Relaxed surfaces of Ga2BiTe (I41/amd)

Miller indices refer to the conventional cell with roughly a = 5.9 Å, c = 11.7 Å. A slab's termination, or an adsorbate's site, needn't be the most stable one. Unless it was free, the lattice is the bulk crystal's, which may come from another functional.

A (213) slab (10 Bi, 20 Ga and 10 Te atoms), relaxed in r2SCAN+rVV10 with the first 16 atoms held:
40
Lattice="7.179 0 0 2.4016 12.909 0 0 0 24.8105" pbc="T T F"
Bi 5.371 1.672 10.499
Ga 6.527 8.135 10.468
Te 1.782 3.675 11.043
Ga 2.938 10.138 11.012
Te 5.371 5.679 11.588
Ga 6.617 12.125 11.619
Bi 1.782 7.682 12.133
Ga 0.626 1.219 12.164
Ga 4.126 3.239 12.647
Bi 5.371 9.685 12.678
Ga 7.715 5.243 13.191
Te 8.961 11.689 13.222
Te 2.97 0.783 13.767
Ga 4.216 7.229 13.798
Bi 6.559 2.786 14.312
Ga 7.805 9.233 14.343
Te 0.703 2.49 7.066
Te 8.144 11.237 7.198
Bi 4.354 4.498 7.667
Te 4.752 8.619 7.878
Ga 5.798 10.925 8.344
Ga 6.779 0.48 8.423
Bi 8.096 6.911 8.518
Ga 2.898 2.34 8.735
Ga 2.27 9.312 8.725
Ga 6.676 3.899 9.123
Ga 3.161 5.748 9.803
Bi 4.285 12.635 9.803
Bi 2.868 4.732 15.007
Ga 3.993 11.619 15.008
Ga 5.254 0.559 15.687
Ga 1.854 2.119 16.075
Ga 4.883 8.055 16.085
Bi 6.236 10.456 16.292
Ga 5.152 3.978 16.388
Ga 1.355 6.443 16.467
Te 2.401 8.749 16.933
Bi 2.799 12.87 17.144
Te 6.188 6.13 17.613
Te 4.049 1.969 17.744

A (100) slab (8 Bi, 16 Ga and 8 Te atoms), relaxed in r2SCAN+rVV10 with the first 16 atoms held:
32
Lattice="5.8722 0 0 0 11.7128 0 0 0 23.2682" pbc="T T F"
Ga 4.404 1.409 10.166
Te 1.468 1.464 10.166
Ga 1.468 4.337 10.166
Bi 4.404 4.392 10.166
Bi 1.468 7.321 10.166
Ga 4.404 7.376 10.166
Te 4.404 10.249 10.166
Ga 1.468 10.304 10.166
Ga 1.468 1.519 13.102
Bi 4.404 1.464 13.102
Te 1.468 4.392 13.102
Ga 4.404 4.448 13.102
Ga 1.468 7.265 13.102
Te 4.404 7.321 13.102
Bi 1.468 10.249 13.102
Ga 4.404 10.193 13.102
Te 1.468 4.409 7.017
Te 4.404 7.304 7.017
Bi 4.404 1.515 7.281
Ga 4.404 4.513 7.325
Ga 1.468 7.2 7.325
Bi 1.468 10.197 7.281
Ga 1.468 1.503 7.373
Ga 4.404 10.21 7.373
Ga 4.404 1.344 15.943
Ga 1.468 4.353 15.895
Ga 4.404 7.36 15.895
Ga 1.468 10.369 15.943
Bi 4.404 4.341 15.988
Bi 1.468 7.372 15.988
Te 1.468 1.448 16.251
Te 4.404 10.265 16.251

A (312) slab (12 Bi, 24 Ga and 12 Te atoms), relaxed in r2SCAN+rVV10 with the first 16 atoms held:
48
Lattice="7.179 0 0 -2.4273 15.8915 0 0 0 24.2122" pbc="T T F"
Ga 5.417 2.732 10.804
Ga -0.575 6.705 10.804
Ga 0.523 10.623 10.77
Ga 1.711 14.596 10.77
Bi 6.572 0.176 11.672
Te 0.581 4.149 11.672
Te 1.769 8.121 11.672
Bi 2.957 12.094 11.672
Ga 2.925 5.565 12.54
Ga 4.113 9.538 12.54
Ga 1.827 1.647 12.574
Ga -1.788 13.566 12.574
Te 4.171 3.064 13.442
Bi 5.359 7.036 13.442
Bi -0.633 11.009 13.442
Te 0.555 14.982 13.442
Ga 1.031 13.336 6.872
Te 3.399 15.326 7.242
Ga -0.354 8.496 7.317
Te 6.572 3.584 7.367
Bi 2.72 5.806 7.705
Bi 1.619 10.519 8.107
Ga -0.103 6.117 8.326
Ga 5.021 1.637 8.483
Ga 1.456 3.655 9.142
Ga 2.76 8.182 9.167
Ga 4.131 11.57 9.221
Te -0.738 13.095 9.233
Ga -2.086 15.361 9.224
Te 5.33 9.114 9.634
Bi 2.541 1.162 9.683
Bi 4.279 5.202 10.205
Ga 1.728 12.157 14.772
Ga -0.591 4.715 14.858
Ga 0.407 8.555 14.855
Bi 0.188 1.984 14.975
Ga 4.714 0.631 15.204
Bi 1.907 6.04 15.151
Te 3.85 14.144 15.16
Te 3.102 9.878 15.299
Ga -0.787 14.649 15.87
Ga 3.22 3.69 15.975
Ga -1.613 10.79 16.143
Ga 4.568 7.034 16.218
Bi 2.382 1.234 17.048
Bi 0.278 12.522 17.164
Te 5.352 4.647 17.285
Te -0.742 8.58 17.38

A (001) slab (6 Bi, 12 Ga and 6 Te atoms), relaxed in r2SCAN+rVV10:
24
Lattice="5.8722 0 0 0 5.8722 0 0 0 29.2117" pbc="T T F"
Te 2.936 1.468 7.218
Bi 0 4.404 7.174
Ga 0 1.468 7.495
Ga 2.936 4.404 7.539
Ga 2.936 1.468 10.013
Ga 0 4.404 10.052
Te 0 1.468 10.273
Bi 2.936 4.404 10.415
Ga 0 1.468 13.12
Te 0 4.404 13.093
Bi 2.936 1.468 13.153
Ga 2.936 4.404 13.327
Ga 0 4.404 15.884
Bi 0 1.468 16.058
Ga 2.936 1.468 16.092
Te 2.936 4.404 16.119
Bi 0 4.404 18.796
Te 2.936 1.468 18.939
Ga 0 1.468 19.199
Ga 2.936 4.404 19.16
Ga 2.936 1.468 21.717
Ga 0 4.404 21.673
Te 0 1.468 21.993
Bi 2.936 4.404 22.038

A (301) slab (12 Bi, 24 Ga and 12 Te atoms), relaxed in r2SCAN+rVV10 with the first 20 atoms held:
48
Lattice="5.8722 0 0 -2.9361 17.8129 0 0 0 25.5793" pbc="T T F"
Te 4.404 4.332 10.618
Ga 1.468 4.387 10.627
Te 1.468 7.22 11.1
Ga 4.404 7.166 11.091
Bi -1.468 10.109 11.583
Ga 1.468 10.054 11.574
Bi 1.468 12.997 12.066
Ga -1.468 13.051 12.075
Te -1.468 15.885 12.548
Ga 1.468 15.939 12.557
Ga 1.468 0.906 13.022
Te 4.404 0.96 13.031
Bi 1.468 3.848 13.514
Ga 4.404 3.794 13.504
Bi 4.404 6.736 13.996
Ga 1.468 6.791 14.005
Te 1.468 9.625 14.479
Ga -1.468 9.679 14.488
Te -1.468 12.513 14.962
Ga 1.468 12.458 14.952
Te 4.44 2.189 6.857
Ga 1.757 2.438 7.506
Bi 1.443 5.205 7.736
Ga 4.396 4.811 7.834
Bi 4.392 7.933 8.302
Te 1.476 10.84 8.272
Ga 1.463 8.046 8.442
Ga -1.202 10.781 8.832
Te -1.46 13.535 8.879
Ga 1.673 13.428 9.266
Ga 4.42 1.484 9.519
Bi 1.454 16.336 9.696
Ga -1.475 16.231 9.858
Bi 1.466 1.393 10.106
Bi 1.47 15.452 15.473
Ga 4.411 0.614 15.722
Bi 1.482 0.509 15.883
Ga -1.484 15.361 16.06
Ga 1.263 3.417 16.313
Te 4.396 3.31 16.701
Ga 4.138 6.063 16.748
Ga 1.473 8.799 17.138
Te 1.46 6.005 17.308
Bi -1.456 8.912 17.278
Ga -1.46 12.034 17.745
Bi 1.493 11.64 17.843
Ga 1.179 14.407 18.073
Te -1.503 14.656 18.722

A (310) slab (12 Bi, 24 Ga and 12 Te atoms), relaxed in r2SCAN+rVV10 with the first 16 atoms held:
48
Lattice="10.9774 0 0 -4.7286 9.9067 0 0 0 24.6732" pbc="T T F"
Ga -0.367 2.028 10.944
Te 1.165 4.458 10.944
Ga 2.698 6.888 10.944
Bi 4.29 9.411 10.944
Bi 1.959 0.495 11.872
Ga 3.551 3.019 11.872
Te 5.083 5.449 11.872
Ga 6.616 7.879 11.872
Te 5.877 1.486 12.801
Ga 7.41 3.916 12.801
Bi -1.976 6.439 12.801
Ga -0.384 8.963 12.801
Ga 8.263 0.047 13.729
Te -1.182 2.477 13.729
Ga 0.351 4.907 13.729
Bi 1.942 7.43 13.729
Te 7.525 0.529 6.983
Bi -0.482 5.304 7.241
Ga 1.278 7.76 7.39
Ga 9.237 2.67 7.547
Te 0.552 1.244 7.66
Bi 3.693 6.466 8.224
Ga 4.954 9.078 8.18
Ga 1.731 3.889 8.252
Te -3.473 7.445 8.98
Bi 4.198 2.503 9.1
Ga -2.113 9.896 9.2
Ga 5.874 5.034 9.307
Ga 6.692 0.967 9.6
Ga -1.243 6.066 9.872
Bi 8.196 3.511 10.049
Te 0.362 8.454 9.951
Bi 2.765 3.423 14.624
Te 5.87 8.388 14.722
Ga 1.227 0.868 14.801
Ga 4.269 5.968 15.073
Ga 5.087 1.901 15.367
Ga -2.633 6.945 15.473
Bi 6.763 4.432 15.573
Te -1.272 9.397 15.693
Bi 7.267 0.469 16.449
Ga 9.23 3.046 16.421
Ga 1.278 7.764 16.494
Te -0.569 5.691 17.013
Ga 1.723 4.265 17.126
Ga 4.954 9.082 17.283
Bi 0.466 1.63 17.432
Te 3.436 6.405 17.69

A (116) slab (12 Bi, 24 Ga and 12 Te atoms), relaxed in r2SCAN+rVV10 with the first 16 atoms held:
48
Lattice="8.3045 0 0 0 13.7647 0 0 0 24.2266" pbc="T T F"
Ga 3.114 6.522 10.763
Ga 5.19 13.405 10.763
Ga 7.266 6.569 10.863
Ga 1.038 13.452 10.863
Bi 1.038 4.667 11.697
Te 5.19 4.667 11.697
Te 3.114 11.549 11.697
Bi 7.266 11.549 11.697
Ga 7.266 2.765 12.53
Ga 1.038 9.647 12.53
Ga 3.114 2.812 12.63
Ga 5.19 9.694 12.63
Te 1.038 0.909 13.463
Bi 5.19 0.909 13.463
Bi 3.114 7.792 13.463
Te 7.266 7.792 13.463
Bi 7.207 4.569 7.25
Bi 1.097 11.452 7.25
Te 3.105 4.955 7.475
Te 5.199 11.838 7.475
Ga 0.891 6.364 7.842
Ga 7.414 13.246 7.842
Ga 5.29 6.408 7.913
Ga 3.014 13.291 7.913
Ga 0.934 3.496 9.16
Ga 5.213 3.468 9.222
Ga 3.091 10.35 9.222
Ga 7.37 10.379 9.16
Te 7.267 1.431 9.688
Bi 3.054 1.568 9.713
Te 1.038 8.314 9.688
Bi 5.25 8.451 9.713
Ga 1.036 6.014 14.803
Ga 7.269 12.896 14.803
Bi 7.186 4.144 15.097
Te 3.269 4.397 15.092
Bi 1.119 11.026 15.097
Te 5.035 11.279 15.092
Ga 5.311 6.662 15.303
Ga 2.993 13.545 15.303
Ga 0.563 2.114 15.981
Ga 7.742 8.996 15.981
Ga 5.567 1.963 16.064
Ga 2.738 8.845 16.064
Bi 3.036 2.435 17.215
Bi 5.268 9.317 17.215
Te 7.321 0.315 17.269
Te 0.984 7.198 17.269

A (201) slab (16 Bi, 32 Ga and 16 Te atoms), relaxed in r2SCAN+rVV10 with the first 24 atoms held:
64
Lattice="5.8722 0 0 0 24.1504 0 0 0 25.1668" pbc="T T F"
Ga 4.404 0.046 10.817
Ga 1.468 12.014 10.79
Te 4.404 12.068 10.803
Bi 1.468 24.143 10.803
Te 4.404 2.833 11.515
Ga 1.468 2.886 11.529
Bi 1.468 14.908 11.515
Ga 4.404 14.854 11.502
Ga 4.404 5.619 12.214
Te 1.468 5.673 12.227
Bi 4.404 17.748 12.227
Ga 1.468 17.802 12.241
Ga 1.468 8.46 12.926
Bi 4.404 8.513 12.939
Te 1.468 20.589 12.939
Ga 4.404 20.642 12.953
Ga 1.468 23.375 13.638
Bi 1.468 11.354 13.651
Ga 4.404 11.407 13.665
Te 4.404 23.429 13.651
Ga 4.404 2.065 14.35
Bi 1.468 2.119 14.363
Ga 1.468 14.248 14.377
Te 4.404 14.194 14.363
Te 1.468 22.358 6.907
Bi 4.404 9.209 7.412
Ga 1.468 9.96 7.446
Te 4.404 1.12 7.456
Ga 4.404 22.565 7.58
Ga 1.468 0.708 8.005
Ga 4.404 12.255 8.016
Bi 1.468 12.771 8.037
Te 4.404 15.605 8.472
Bi 1.468 3.576 8.674
Ga 4.404 3.477 8.816
Ga 1.468 15.748 8.813
Bi 4.404 6.337 9.033
Te 1.468 18.504 9.265
Ga 4.404 18.203 9.4
Ga 1.468 21.41 9.528
Ga 1.468 6.348 9.607
Te 1.468 9.135 10.098
Bi 4.404 21.195 10.067
Ga 4.404 9.355 10.226
Ga 4.404 16.906 14.941
Bi 4.404 5.066 15.1
Te 1.468 17.126 15.069
Ga 1.468 4.851 15.639
Ga 1.468 19.913 15.559
Ga 4.404 8.059 15.766
Te 1.468 7.758 15.902
Bi 4.404 19.924 16.133
Ga 1.468 10.514 16.354
Ga 4.404 22.784 16.351
Bi 1.468 22.686 16.492
Te 4.404 10.656 16.695
Bi 1.468 13.491 17.13
Ga 1.468 1.403 17.162
Ga 4.404 14.007 17.151
Ga 4.404 3.696 17.587
Te 4.404 0.991 17.71
Ga 1.468 16.302 17.721
Bi 4.404 17.053 17.755
Te 1.468 3.903 18.26

A (301) slab (12 Bi, 24 Ga and 12 Te atoms), relaxed in r2SCAN+rVV10 with the first 20 atoms held:
48
Lattice="5.8722 0 0 -2.9361 17.8129 0 0 0 25.561" pbc="T T F"
Bi 1.468 3.848 10.609
Ga 4.404 3.794 10.599
Bi 4.404 6.736 11.091
Ga 1.468 6.791 11.1
Te 1.468 9.625 11.574
Ga -1.468 9.679 11.583
Ga 1.468 12.458 12.047
Te -1.468 12.513 12.057
Ga -1.468 15.346 12.53
Bi 1.468 15.401 12.539
Bi 1.468 0.476 13.022
Ga 4.404 0.531 13.031
Ga 1.468 3.419 13.514
Te 4.404 3.364 13.504
Ga 4.404 6.198 13.978
Te 1.468 6.252 13.987
Bi -1.468 9.141 14.47
Ga 1.468 9.086 14.461
Bi 1.468 12.029 14.952
Ga -1.468 12.083 14.962
Te 4.347 4.852 7.133
Bi 1.49 1.792 7.262
Ga 4.455 2.116 7.601
Ga 1.765 4.532 7.862
Te 1.449 7.334 7.971
Ga 4.627 7.275 8.328
Bi -1.506 10.111 8.687
Ga 1.439 10.029 8.82
Bi 1.433 12.951 9.182
Ga -1.506 13.103 9.315
Te -1.462 15.933 9.275
Ga 1.651 15.805 9.732
Ga 1.498 0.85 9.977
Te 4.382 0.829 10.137
Te -1.446 15.048 15.424
Ga 1.438 15.027 15.584
Ga 1.285 0.072 15.829
Ga 4.442 2.775 16.246
Te 1.462 17.757 16.286
Bi 1.503 2.926 16.379
Ga 1.497 5.848 16.741
Bi 4.442 5.766 16.874
Ga 4.181 8.602 17.233
Te 1.487 8.544 17.59
Ga 1.171 11.345 17.699
Ga -1.519 13.761 17.96
Bi 1.446 14.085 18.299
Te -1.411 11.025 18.428

A (101) slab (6 Bi, 12 Ga and 6 Te atoms), relaxed in r2SCAN+rVV10 with the first 8 atoms held:
24
Lattice="5.8722 0 0 -2.9361 6.5512 0 0 0 28.9206" pbc="T T F"
Ga 1.468 1.344 12.504
Te 4.404 1.295 12.479
Ga -1.468 3.863 13.767
Te 1.468 3.912 13.792
Bi -1.468 6.53 15.104
Ga 1.468 6.481 15.079
Ga 1.468 2.646 16.441
Bi 4.404 2.597 16.416
Te -1.468 4.301 6.982
Ga 1.468 4.273 7.495
Te 4.404 0.348 8.32
Ga -1.468 6.518 8.611
Ga 4.404 2.947 9.434
Bi 1.468 2.666 9.86
Ga 1.468 5.52 10.826
Bi -1.468 5.255 11.207
Te 1.468 5.193 17.75
Ga -1.468 5.327 17.843
Ga 4.404 1.183 18.97
Te 1.468 1.362 19.058
Bi -1.468 3.843 20.386
Ga 1.468 4.289 20.361
Ga -1.468 6.486 21.406
Bi 4.404 0.353 21.649

A (101) slab (8 Bi, 16 Ga and 8 Te atoms), relaxed in r2SCAN+rVV10 with the first 7 atoms held:
32
Lattice="5.8722 0 0 -2.9361 6.5512 0 0 0 34.17" pbc="T T F"
Bi -1.468 6.53 15.104
Ga 1.468 2.646 16.441
Bi 4.404 2.597 16.416
Te 1.468 5.214 17.729
Ga -1.468 5.264 17.754
Ga 4.404 1.231 19.016
Te 1.468 1.281 19.041
Te -1.468 4.453 6.908
Ga 1.468 4.405 7.413
Te 4.404 0.483 8.279
Ga 1.468 0.093 8.581
Ga 4.404 3.108 9.337
Bi 1.468 2.81 9.81
Ga 1.468 5.637 10.731
Bi -1.468 5.375 11.181
Te 4.404 1.4 12.418
Ga 1.468 1.482 12.451
Ga -1.468 3.928 13.726
Te 1.468 3.919 13.838
Ga 4.404 0.055 14.865
Ga 1.468 3.905 20.194
Bi -1.468 3.924 20.349
Ga 1.468 0.014 21.643
Bi 4.404 0.007 21.585
Te 1.468 2.63 22.948
Ga 4.404 2.562 23.056
Te -1.468 5.122 24.309
Ga 1.468 4.801 24.77
Ga 1.468 1.328 25.401
Bi 4.404 1.026 25.486
Ga -1.468 3.664 26.695
Bi 1.468 3.476 27.232

A (321) slab (14 Bi, 28 Ga and 14 Te atoms), relaxed in r2SCAN+rVV10 with the first 20 atoms held:
56
Lattice="7.179 0 0 2.3501 17.4378 0 0 0 25.3562" pbc="T T F"
Ga 0.549 0.872 10.852
Te 1.769 9.622 10.86
Bi 2.983 2.548 11.263
Ga 4.113 11.236 11.255
Ga 5.417 4.224 11.674
Bi 6.546 12.912 11.666
Te 7.76 5.838 12.069
Ga 8.98 14.588 12.077
Ga 2.925 7.452 12.465
Te 4.145 16.202 12.473
Ga 4.138 0.378 12.868
Bi 5.359 9.128 12.876
Bi 6.572 2.054 13.279
Ga 7.792 10.804 13.287
Ga 1.827 3.73 13.69
Te 2.957 12.418 13.682
Te 4.171 5.344 14.086
Ga 5.301 14.032 14.078
Ga 6.514 6.958 14.481
Bi 7.734 15.708 14.489
Te 3.327 3.805 6.823
Te 6.987 14.076 7.061
Ga 4.571 12.729 7.411
Bi 7.365 7.126 7.947
Ga 5.347 5.122 8.018
Ga 8.938 15.504 8.363
Bi 4.127 17.159 8.515
Ga 3.062 8.462 8.644
Te 5.372 10.326 8.647
Ga 4.026 1.831 8.708
Ga 1.686 4.883 8.718
Ga 7.467 12.225 9.013
Te 6.748 3.055 9.098
Bi 2.899 13.311 9.668
Bi 3.847 6.056 10.162
Ga 5.285 15.202 10.195
Te 7.678 16.749 10.381
Ga 6.627 7.97 10.557
Bi 1.891 8.515 15.074
Ga 0.402 0.129 15.331
Te 3.177 1.669 15.486
Te 5.841 11.503 15.65
Bi 7.169 4.495 15.753
Ga 1.903 13.529 15.973
Bi 4.162 15.236 16.397
Ga 3.36 6.427 16.497
Ga 3.672 10.12 16.558
Ga 5.099 3.069 16.921
Ga 6.621 16.907 16.9
Ga 7.392 9.709 16.953
Ga 1.608 2.956 17.376
Te 5.205 8.197 17.716
Te 6.775 1.124 17.86
Ga 4.789 12.812 18.023
Bi 1.951 11.728 18.112
Bi 3.478 4.544 18.595

A (321) slab (14 Bi, 28 Ga and 14 Te atoms), relaxed in r2SCAN+rVV10 with the first 20 atoms held:
56
Lattice="7.179 0 0 2.3501 17.4378 0 0 0 25.3486" pbc="T T F"
Ga 4.229 1.429 10.867
Te 5.359 10.117 10.86
Te 6.572 3.043 11.263
Ga 7.702 11.73 11.255
Ga 1.737 4.656 11.658
Bi 2.957 13.406 11.666
Bi 4.171 6.332 12.069
Ga 5.391 15.082 12.077
Ga 6.604 8.008 12.48
Te 7.734 16.696 12.473
Ga 0.549 0.872 12.868
Te 1.769 9.622 12.876
Bi 2.983 2.548 13.279
Ga 4.113 11.236 13.272
Ga 5.417 4.224 13.69
Bi 6.546 12.912 13.682
Te 7.76 5.838 14.086
Ga 8.98 14.588 14.093
Ga 2.925 7.452 14.481
Te 4.145 16.202 14.489
Bi 7.388 3.993 6.804
Te 3.409 14.369 7.018
Ga 8.045 12.938 7.09
Te 4.191 7.44 7.518
Ga 2.088 5.634 8.023
Ga 5.204 15.928 8.309
Ga 5.733 5.417 8.502
Bi 5.317 0.155 8.553
Ga 6.601 8.974 8.629
Ga 7.444 2.099 8.825
Bi 1.825 10.698 8.893
Ga 3.928 12.71 9.057
Te 3.651 3.961 9.37
Te 6.579 13.86 9.481
Ga 3.216 8.361 10.005
Bi 7.667 6.717 10.106
Bi 1.635 0.025 10.249
Ga 8.807 15.607 10.223
Bi 5.519 8.855 15.1
Ga 7.876 10.712 15.126
Bi 6.666 2.164 15.242
Ga 3.938 0.52 15.344
Te 2.925 12.459 15.868
Te 3.502 4.919 15.979
Ga 5.576 13.609 16.292
Ga 6.889 6.782 16.524
Bi 7.678 15.621 16.456
Ga 2.902 17.345 16.72
Ga 1.42 3.464 16.847
Bi 1.837 8.726 16.795
Ga 4.299 10.39 17.04
Ga 5.066 3.247 17.326
Te 2.962 1.44 17.831
Te 6.094 11.949 18.331
Ga 8.637 13.381 18.259
Bi 6.944 4.888 18.545
